Relaxed surfaces of La3SnN (Pm-3m)

Miller indices refer to the conventional cell with roughly a = 5.0 Å. A slab's termination, or an adsorbate's site, needn't be the most stable one. Unless it was free, the lattice is the bulk crystal's, which may come from another functional.

A (100) slab (9 La, 3 N and 3 Sn atoms), relaxed in PBEsol with the first 5 atoms held:
15
Lattice="5.0413 0 0 0 5.0413 0 0 0 28.2433" pbc="T T F"
Sn 0 0 12.861
La 2.521 2.521 12.861
La 2.521 0 15.382
La 0 2.521 15.382
N 2.521 2.521 15.382
La 2.521 2.521 7.812
Sn 0 0 8.111
N 2.521 2.521 10.123
La 2.521 0 10.394
La 0 2.521 10.394
La 2.521 2.521 17.864
Sn 0 0 18.016
N 2.521 2.521 20.324
La 2.521 0 20.454
La 0 2.521 20.454

A (110) slab (12 La, 4 N and 4 Sn atoms), relaxed in PBEsol:
20
Lattice="5.0413 0 0 0 7.1295 0 0 0 29.899" pbc="T T F"
La 2.521 2.035 8.146
N 2.521 0.299 9.505
La 0 6.973 9.549
Sn 0 3.388 9.783
La 2.521 5.22 11.258
La 2.521 1.636 11.623
N 2.521 3.584 13.134
Sn 0 7.055 13.085
La 0 3.578 13.249
La 2.521 5.444 14.841
La 2.521 1.879 15.058
La 0 0.013 16.65
N 2.521 0.019 16.765
Sn 0 3.491 16.814
La 2.521 5.201 18.276
La 2.521 1.656 18.641
Sn 0 6.952 20.116
La 0 3.409 20.35
N 2.521 3.863 20.394
La 2.521 5.6 21.753

A (211) slab (18 La, 6 N and 6 Sn atoms), relaxed in PBEsol:
30
Lattice="7.1295 0 0 0 8.7318 0 0 0 27.9886" pbc="T T F"
La 5.783 8.711 7.964
La 3.354 2.777 8.974
N 6.96 7.335 9.026
Sn 7.041 2.896 9.057
La 1.751 5.988 9.614
La 5.398 5.706 9.976
N 3.456 4.278 10.66
Sn 3.67 8.729 10.85
La 0.15 0.071 11.023
La 5.266 2.851 12.026
La 1.697 3.058 12.046
Sn 7.122 5.836 12.905
La 3.502 5.858 12.866
N 0.027 1.531 13.054
La 1.855 0.057 13.995
La 5.419 8.675 13.994
N 3.592 7.201 14.935
Sn 3.557 2.896 15.083
La 7.067 2.874 15.123
La 5.262 5.674 15.943
La 1.702 5.88 15.963
La 3.715 8.66 16.965
Sn 0.105 0.003 17.139
N 7.021 4.454 17.328
La 1.833 3.026 18.012
La 5.316 2.744 18.374
Sn 3.476 5.836 18.931
N 3.395 1.397 18.963
La 6.918 5.955 19.015
La 2.219 0.021 20.025

A (221) slab (42 La, 14 N and 14 Sn atoms), relaxed in PBEsol with the first 24 atoms held:
70
Lattice="11.2727 0 0 -4.5091 13.5273 0 0 0 27.4031" pbc="T T F"
La 7.891 2.63 12.021
Sn 6.764 6.012 12.021
La 5.636 9.394 12.021
Sn 4.509 12.776 12.021
La 5.636 0 12.861
N -1.127 3.382 12.861
La 4.509 3.382 12.861
La 3.382 6.764 12.861
N -3.382 10.145 12.861
La 2.255 10.145 12.861
Sn 2.255 0.752 13.702
La 1.127 4.133 13.702
Sn 0 7.515 13.702
La -1.127 10.897 13.702
La 10.145 1.503 14.542
N 3.382 4.885 14.542
La 9.018 4.885 14.542
La 7.891 8.267 14.542
N 1.127 11.648 14.542
La 6.764 11.648 14.542
Sn 6.764 2.255 15.382
La 5.636 5.636 15.382
Sn 4.509 9.018 15.382
La 3.382 12.4 15.382
La 0.155 5.111 8.127
La -2.103 11.795 8.137
N 3.758 12.602 8.457
La 5.779 13.446 8.451
La 8.134 6.559 8.746
Sn 8.937 3.147 8.848
Sn 6.757 9.743 8.853
La 6.685 0.389 9.318
N -0.938 6.714 9.266
La 3.515 10.552 9.257
N -3.103 13.381 9.273
La 5.607 3.695 9.512
La 4.439 7.219 9.566
La 3.201 1.172 10.289
La 0.985 7.981 10.285
Sn 2.291 4.546 10.425
Sn 0.064 11.307 10.447
N 3.343 8.591 11.05
N 5.598 1.976 11.054
La 0.002 1.937 11.219
La -2.251 8.678 11.232
La -3.514 12.098 11.343
La -1.167 5.335 11.389
La 2.256 6.486 16.005
La 0.047 13.282 16.063
La 3.349 3.052 16.175
La 1.097 9.799 16.191
N 7.87 6.485 16.34
N 5.699 13.122 16.362
Sn -0.043 3.776 16.971
Sn -2.329 10.501 16.964
La 1.218 0.527 17.13
La -1.044 7.279 17.099
La 6.819 7.853 17.892
La 5.641 11.382 17.85
N 3.456 0.529 18.131
La 7.948 4.557 18.07
N 1.252 7.463 18.122
La 8.904 1.07 18.152
Sn 4.494 5.413 18.55
Sn 2.269 12.019 18.556
La 3.105 8.646 18.653
La 5.349 2.016 18.943
N 7.469 2.557 18.942
La 1.335 5.523 19.268
La -0.905 12.191 19.27

A (211) slab (18 La, 6 N and 6 Sn atoms), relaxed in PBEsol with the first 10 atoms held:
30
Lattice="7.1295 0 0 0 8.7318 0 0 0 26.9596" pbc="T T F"
La 1.782 2.911 11.936
La 5.347 2.911 11.936
N 0 1.455 12.965
Sn 0 5.821 12.965
La 3.565 5.821 12.965
La 1.782 0 13.994
La 5.347 0 13.994
La 0 2.911 15.023
Sn 3.565 2.911 15.023
N 3.565 7.277 15.023
La 1.7 0.055 7.978
La 5.43 0.055 7.978
La 3.565 3.14 8.807
N 0 7.505 8.806
Sn 0 2.825 8.953
La 1.73 5.883 9.898
La 5.399 5.883 9.898
Sn 3.565 0.044 10.797
N 3.565 4.304 10.787
La 0 8.683 11.055
La 1.786 5.743 15.95
La 5.344 5.743 15.95
Sn 0 8.676 16.944
N 0 4.535 17.291
La 3.565 8.504 17.297
La 1.738 2.82 18.304
La 5.391 2.82 18.304
N 3.565 1.656 18.5
Sn 3.565 5.536 18.829
La 0 6.058 18.974

A (311) slab (42 La, 14 N and 14 Sn atoms), relaxed in PBEsol:
70
Lattice="12.3486 0 0 -4.1162 13.6519 0 0 0 26.2801" pbc="T T F"
La 7.993 0.362 8.416
La 5.514 10.73 8.435
N 5.741 12.887 8.361
La 0.877 4.013 8.717
La 6.057 7.456 8.723
La -1.116 10.839 8.695
La 7.389 3.874 8.752
Sn 2.236 0.692 8.916
Sn 0.157 7.475 8.914
N 6.413 2.042 9.439
N 4.352 8.687 9.399
La 7.352 13.556 9.855
La 9.544 6.589 10.032
La 2.209 9.938 9.985
La 4.178 3.11 10.076
Sn 10.288 3.135 10.223
La 3.099 6.555 10.165
Sn 8.249 9.876 10.173
La 1.019 13.421 10.202
N 2.013 4.315 10.687
N 0.012 11.168 10.656
Sn 6.26 5.603 11.492
Sn 4.143 12.398 11.537
La 7.264 2.071 11.746
La 1.075 2.182 11.712
La 0.064 5.576 11.749
La -0.963 9.034 11.658
La 5.129 9.056 11.724
La -2.064 12.395 11.673
N 10.231 6.83 12.233
N 8.179 13.622 12.255
La 3.087 4.654 13.14
La 9.261 4.654 13.14
Sn 2.07 8.077 13.125
La 8.188 8.075 13.118
La 1.029 11.48 13.14
La 7.203 11.48 13.14
Sn 4.104 1.231 13.155
La 10.335 1.233 13.162
N 8.292 2.478 14.047
N 6.228 9.338 14.025
La 6.11 3.732 14.531
La -1.089 7.237 14.534
La 1.045 0.252 14.556
La 7.138 0.274 14.622
La 5.099 7.127 14.568
La 4.123 10.565 14.607
Sn -2.085 10.562 14.743
Sn -0.086 3.705 14.788
N 4.162 4.994 15.593
N 2.046 11.792 15.624
La 3.076 2.753 16.116
Sn 8.235 6.173 16.058
La 1.039 9.539 16.078
Sn 6.158 13.084 16.107
La 8.979 2.719 16.248
La 1.996 6.198 16.204
La -0.151 13.022 16.295
La 7.055 9.404 16.425
N -0.239 7.267 16.841
N 1.822 0.621 16.881
Sn 6.018 1.833 17.366
Sn 3.938 8.616 17.364
La -1.214 5.434 17.528
La 0.117 1.852 17.557
La 5.298 5.295 17.563
La 3.174 12.121 17.585
La -3.456 12.231 17.845
La -1.818 8.946 17.864
N 8.666 10.073 17.919

A (221) slab (42 La, 14 N and 14 Sn atoms), relaxed in PBEsol:
70
Lattice="7.1295 0 0 0 21.3885 0 0 0 27.4031" pbc="T T F"
La 0 20.717 7.55
Sn 3.565 20.057 8.086
La 1.794 17.312 8.703
La 5.335 17.312 8.703
N 0 1.051 8.761
La 1.77 6.536 8.955
La 5.36 6.536 8.955
N 3.565 11.962 9.277
La 3.565 14.168 9.279
La 0 3.42 9.403
Sn 0 14.31 9.488
Sn 3.565 3.744 9.669
La 1.715 11.042 10.036
La 5.414 11.042 10.036
N 3.565 16.719 10.16
La 1.846 0.634 10.319
La 5.283 0.634 10.319
N 0 5.933 10.322
Sn 0 19.037 11.082
Sn 3.565 8.265 11.285
La 3.565 19.014 11.33
La 0 8.215 11.552
N 0 10.688 11.921
La 1.78 16.055 11.946
La 5.349 16.055 11.946
N 3.565 0.024 12.032
La 1.78 5.311 12.15
La 5.35 5.311 12.15
La 0 13.025 12.671
Sn 3.565 13.084 12.672
Sn 0 2.393 12.781
La 3.565 2.372 12.912
N 0 15.43 13.568
La 1.782 10.1 13.702
La 5.347 10.1 13.702
La 1.782 20.794 13.702
La 5.347 20.794 13.702
N 3.565 4.771 13.835
La 0 17.828 14.491
Sn 3.565 17.807 14.622
Sn 0 7.116 14.731
La 3.565 7.175 14.732
La 1.785 14.889 15.253
La 5.344 14.889 15.253
N 0 20.177 15.371
La 1.785 4.145 15.457
La 5.345 4.145 15.457
N 3.565 9.513 15.482
La 3.565 11.985 15.851
La 0 1.186 16.074
Sn 0 11.935 16.118
Sn 3.565 1.164 16.322
N 3.565 14.268 17.081
La 1.718 19.566 17.084
La 5.411 19.566 17.084
N 0 3.481 17.243
La 1.849 9.158 17.367
La 5.28 9.158 17.367
Sn 0 16.456 17.734
Sn 3.565 5.89 17.915
La 3.565 16.78 18
La 0 6.032 18.124
N 0 8.239 18.126
La 1.795 13.664 18.448
La 5.335 13.664 18.448
N 3.565 19.149 18.642
La 1.77 2.888 18.7
La 5.359 2.888 18.7
Sn 0 0.144 19.317
La 3.565 20.872 19.853

A (311) slab (21 La, 7 N and 7 Sn atoms), relaxed in PBEsol with the first 11 atoms held:
35
Lattice="7.1295 0 0 3.5647 11.8229 0 0 0 26.2801" pbc="T T F"
N 7.129 6.449 11.62
La 1.782 4.837 12.38
La 5.347 4.837 12.38
La 3.565 10.748 12.38
Sn 7.129 10.748 12.38
N 3.565 3.224 13.14
La 1.782 1.612 13.9
La 5.347 1.612 13.9
Sn 3.565 7.524 13.9
La 7.129 7.524 13.9
N 0 0 14.66
La 3.564 8.332 7.969
Sn 7.13 8.674 8.199
La 5.294 11.382 9.14
La 8.963 11.382 9.14
N 3.564 0.734 9.168
La 7.129 5.481 9.42
Sn 3.565 5.617 9.657
N 3.565 9.585 9.911
La 3.564 2.398 10.637
Sn 7.129 2.174 10.936
La 5.357 8.16 10.987
La 8.902 8.159 10.987
La 3.564 4.359 15.298
La 5.42 10.147 15.415
La 8.838 10.147 15.416
Sn 7.129 4.292 15.523
N 7.129 8.468 16.191
La 7.13 0.906 16.842
Sn 3.565 1.181 16.847
La 5.353 6.982 16.961
La 8.905 6.981 16.961
N 3.564 5.273 17.685
La 1.916 3.743 18.296
La 5.214 3.743 18.295
